Crystal record: Ag4RhNi (I422)

This crystal was modelled from Mg4RhNi (I422; itself a constructed crystal) by replacing Mg by Ag.

How was it computed?
r2SCAN: meta-GGA DFT, gave the structure
HSE06: hybrid DFT, relaxed for itself

Computing times, on virtual CPUs of a shared AMD EPYC server
Method | k-points | One run
r2SCAN | 9×9×9 | 1.8 min on 2 CPUs
HSE06 | 7×7×7 | 71 s on 8 CPUs
HSE12s | 7×7×7 | 85 s on 8 CPUs
One run is the wall time to compute the 6-atom cell from scratch, at fixed geometry with those k-points, plus any analysis of its bands, orbitals and charges, which differs between methods.

r2SCAN tends to overstate a metal's moments. The plasma energy is the unscreened one, from the bands' slopes on the Fermi surface, which was sampled on a fine grid of its own, and not on the k-mesh. It is not the plasmon's energy, which is shifted by transitions between bands. Among metals that have been measured, Drude fits to optical data mostly come within 10% of such values for simple and noble metals. They are up to about 40% lower for transition metals and their compounds, and lower still for strongly correlated ones. The mean over directions is a root mean square. HSE06 tends to make a metal's bands too wide and its moments too large, so a GGA is often nearer to measurement. Bulk Ag4RhNi was computed with parallel spins. At its relaxed geometry under PBEsol, one antiparallel start ends within 15 meV per magnetic atom, so the true order is left open. That test may not hold for r2SCAN, which finds much larger moments.

What does the calculation predict?
Method | Formation energy (eV/atom) | Spin moment per atom (μB) | Volume per atom (Å³) | Drude plasma energy (mean over directions), in eV
r2SCAN | 0.285 | 0.21 | 16.47 | 5.46
HSE06 | 0.218 | 0.23 | 17.00 | n/a

It has no band gap in r2SCAN, and the states at the Fermi level are mainly Ni d and Rh d. It has none in HSE06 or HSE12s either.

What is known of its stability?
At 0 K, PBEsol in a DFT program finds almost no stiffness against one strain. In r2SCAN it is unstable against its elements.

Where are the atoms?
The crystal is tetragonal (I422). Its primitive cell in JSON:
{"lattice_angstrom": [[-3.2375, 3.2375, 2.3573], [3.2375, -3.2375, 2.3573], [3.2375, 3.2375, -2.3573]], "species": ["Ag", "Ag", "Ag", "Ag", "Ni", "Rh"], "fractional": [[0.0963, 0.5963, 0.1925], [0.5963, 0.4037, 0.5], [0.4037, 0.9037, 0.8075], [0.9037, 0.0963, 0.5], [0.0, 0.0, 0.0], [0.5, 0.5, 0.0]]}